Relaxed crystal structures

Bi3SbTe2 (P-3m1), relaxed in r2SCAN+rVV10:
{"group": "P-3m1", "cell": {"a": 8.857, "c": 18.153}, "sites": [["Te", "1a", 0, 0, 0], ["Te", "3e", 0.5, 0, 0], ["Bi", "2d", "1/3", "2/3", 0.8893], ["Bi", "6i", 0.1666, 0.8334, 0.1106], ["Te", "2d", "1/3", "2/3", 0.2044], ["Te", "6i", 0.8333, 0.1667, 0.2048], ["Bi", "2c", 0, 0, 0.349], ["Bi", "6i", 0.4981, 0.5019, 0.3481], ["Bi", "2d", "1/3", "2/3", 0.562], ["Sb", "6i", 0.1666, 0.8334, 0.4347]]}

Bi4CdSe7 (P-3m1), relaxed in r2SCAN+rVV10:
{"group": "P-3m1", "cell": {"a": 4.132, "c": 45.342}, "sites": [["Se", "2d", "1/3", "2/3", 0.9691], ["Bi", "2c", 0, 0, 0.065], ["Se", "2d", "1/3", "2/3", 0.1083], ["Cd", "2d", "1/3", "2/3", 0.8579], ["Se", "2c", 0, 0, 0.1759], ["Bi", "2d", "1/3", "2/3", 0.2192], ["Se", "2d", "1/3", "2/3", 0.7467], ["Se", "2c", 0, 0, 0.3149], ["Bi", "2d", "1/3", "2/3", 0.3494], ["Se", "2d", "1/3", "2/3", 0.6079], ["Bi", "2c", 0, 0, 0.4348], ["Se", "2d", "1/3", "2/3", 0.4692]]}
